Relaxed structures: Fm-3m KBr(110) on I41/amd CaCrO4(100)

3 cells of KBr(110) on 2 of CaCrO4(100), with [001] along [001]; the film is strained by +4.0% and −4.4% in the plane and −0.6% along its normal. The learned potential PET-MAD placed the film on the substrate, for up to three pairs of terminations. DFT then relaxed up to 6 Å on each side of the interface, with the rest of the substrate held and the rest of the film rigid, and the same atoms of each slab alone.

The interface (24 Br, 20 Ca, 20 Cr, 24 K and 80 O atoms), relaxed in r2SCAN+rVV10:
168
Lattice="6.2562 0 0 0 14.4345 0 0 0 48" pbc="T T F"
O 2.572 3.602 6.592
O 2.122 7.202 6.591
O 2.572 10.819 6.592
O 2.122 14.42 6.591
O 4.175 1.289 7.765
O 0.521 2.297 7.769
Cr 1.538 3.598 7.822
O 0.517 4.896 7.779
O 4.177 5.907 7.782
Cr 3.156 7.206 7.821
O 4.175 8.507 7.765
O 0.521 9.514 7.769
Cr 1.538 10.815 7.822
O 0.517 12.114 7.779
O 4.177 13.124 7.782
Cr 3.156 14.424 7.821
Ca 4.638 3.598 7.941
Ca 0.053 7.207 7.941
Ca 4.638 10.815 7.941
Ca 0.053 14.424 7.941
O 2.506 3.594 9.161
O 2.188 7.212 9.161
O 2.506 10.811 9.161
O 2.188 14.43 9.161
O 5.704 0.003 10.17
O 5.249 3.6 10.17
O 5.704 7.22 10.17
O 5.249 10.817 10.17
Ca 3.116 3.607 11.449
Ca 1.578 7.215 11.447
Ca 3.116 10.824 11.449
Ca 1.578 14.433 11.447
Cr 4.701 -0.001 11.469
O 3.702 1.297 11.473
O 0.99 2.306 11.48
Cr 6.25 3.605 11.47
O 0.987 4.906 11.47
O 3.708 5.914 11.469
Cr 4.701 7.216 11.469
O 3.702 8.514 11.473
O 0.99 9.523 11.48
Cr 6.25 10.822 11.47
O 0.987 12.124 11.47
O 3.708 13.132 11.469
O 5.702 0 12.763
O 5.247 3.609 12.763
O 5.702 7.217 12.763
O 5.247 10.826 12.763
O 2.119 0 13.753
O 2.574 3.609 13.753
O 2.119 7.217 13.753
O 2.574 10.826 13.753
Ca 0 0 15.062
Cr 3.128 0 15.062
O 4.138 1.309 15.062
O 0.554 2.299 15.062
Cr 1.564 3.609 15.062
Ca 4.692 3.609 15.062
O 0.554 4.918 15.062
O 4.138 5.908 15.062
Ca 0 7.217 15.062
Cr 3.128 7.217 15.062
O 4.138 8.527 15.062
O 0.554 9.516 15.062
Cr 1.564 10.826 15.062
Ca 4.692 10.826 15.062
O 0.554 12.135 15.062
O 4.138 13.125 15.062
O 2.119 0 16.372
O 2.574 3.609 16.372
O 2.119 7.217 16.372
O 2.574 10.826 16.372
O 5.702 0 17.361
O 5.247 3.609 17.361
O 5.702 7.217 17.361
O 5.247 10.826 17.361
O 3.695 1.311 18.645
O 3.694 5.914 18.649
O 0.998 9.528 18.643
Ca 3.144 10.83 18.635
O 0.998 12.133 18.635
Cr 4.699 0.014 18.66
O 0.99 2.315 18.667
Ca 3.12 3.612 18.667
Cr 6.246 3.612 18.661
O 0.989 4.91 18.662
Ca 1.562 7.227 18.653
Cr 4.698 7.21 18.66
O 3.708 8.514 18.661
Cr 0.004 10.83 18.651
O 3.707 13.145 18.666
Ca 1.563 14.432 18.654
O 5.692 0.034 19.966
O 5.245 3.616 19.966
O 5.692 7.194 19.966
O 5.267 10.835 19.954
O 2.139 0.003 20.928
O 2.139 7.247 20.925
O 2.542 10.848 20.867
O 2.573 3.629 20.994
Ca 4.686 3.629 22.232
Cr 3.138 7.268 22.224
O 4.189 8.534 22.225
O 0.54 9.541 22.197
Cr 1.542 10.846 22.163
O 0.541 12.151 22.201
O 4.188 13.159 22.236
Cr 3.138 14.425 22.227
Ca 0.014 0.021 22.274
O 4.097 1.329 22.279
O 0.563 2.334 22.291
Cr 1.571 3.63 22.293
O 0.56 4.924 22.287
O 4.097 5.929 22.284
Ca 0.014 7.238 22.272
Ca 4.681 10.847 22.253
O 2.567 10.843 23.42
O 2.131 7.346 23.497
O 2.131 14.354 23.5
O 2.561 3.633 23.601
Br 5.622 1.229 25.271
Br 5.629 6.043 25.272
Br 5.416 10.854 25.293
K 2.497 1.502 25.484
K 2.505 5.779 25.487
K 2.284 10.863 25.884
K 5.624 3.638 27.649
K 5.549 8.404 27.58
K 5.546 13.307 27.582
Br 2.495 3.64 27.843
Br 2.424 8.33 27.759
Br 2.422 13.389 27.76
K 2.456 1.235 29.98
Br 5.584 1.235 29.98
K 2.456 6.047 29.98
Br 5.584 6.047 29.98
K 2.456 10.858 29.98
Br 5.584 10.858 29.98
Br 2.456 3.641 32.28
K 5.584 3.641 32.28
Br 2.456 8.453 32.28
K 5.584 8.453 32.28
Br 2.456 13.264 32.28
K 5.584 13.264 32.28
K 2.456 1.235 34.581
Br 5.584 1.235 34.581
K 2.456 6.047 34.581
Br 5.584 6.047 34.581
K 2.456 10.858 34.581
Br 5.584 10.858 34.581
Br 2.456 3.641 36.881
K 5.584 3.641 36.881
Br 2.456 8.453 36.881
K 5.584 8.453 36.881
Br 2.456 13.264 36.881
K 5.584 13.264 36.881
K 2.458 1.238 39.2
Br 5.591 1.235 39.167
K 2.458 6.05 39.2
Br 5.591 6.046 39.167
K 2.458 10.861 39.2
Br 5.591 10.858 39.167
K 5.582 3.637 41.336
K 5.582 8.449 41.336
K 5.582 13.26 41.336
Br 2.456 3.647 41.392
Br 2.456 8.458 41.392
Br 2.456 13.27 41.392

The strained slab of Fm-3m KBr(110) alone (24 Br and 24 K atoms), relaxed in r2SCAN+rVV10:
48
Lattice="6.2562 0 0 0 14.4345 0 0 0 30.24" pbc="T T F"
Br 5.605 1.254 7.149
Br 5.604 6.066 7.148
Br 5.606 10.877 7.148
K 2.475 1.222 7.232
K 2.474 6.035 7.234
K 2.476 10.847 7.232
K 5.604 3.652 9.346
K 5.603 8.465 9.347
K 5.602 13.275 9.348
Br 2.476 3.638 9.405
Br 2.474 8.45 9.407
Br 2.473 13.26 9.405
K 2.475 1.238 11.68
Br 5.604 1.238 11.68
K 2.475 6.049 11.68
Br 5.604 6.049 11.68
K 2.475 10.861 11.68
Br 5.604 10.861 11.68
Br 2.475 3.643 13.98
K 5.604 3.643 13.98
Br 2.475 8.455 13.98
K 5.604 8.455 13.98
Br 2.475 13.267 13.98
K 5.604 13.267 13.98
K 2.475 1.238 16.281
Br 5.604 1.238 16.281
K 2.475 6.049 16.281
Br 5.604 6.049 16.281
K 2.475 10.861 16.281
Br 5.604 10.861 16.281
Br 2.475 3.643 18.581
K 5.604 3.643 18.581
Br 2.475 8.455 18.581
K 5.604 8.455 18.581
Br 2.475 13.267 18.581
K 5.604 13.267 18.581
K 2.477 1.241 20.9
Br 5.611 1.237 20.867
Br 5.611 6.049 20.867
K 2.477 6.052 20.9
K 2.477 10.864 20.9
Br 5.611 10.86 20.867
K 5.602 3.64 23.036
K 5.602 8.451 23.036
K 5.602 13.263 23.036
Br 2.476 3.649 23.092
Br 2.476 8.461 23.092
Br 2.476 13.272 23.092
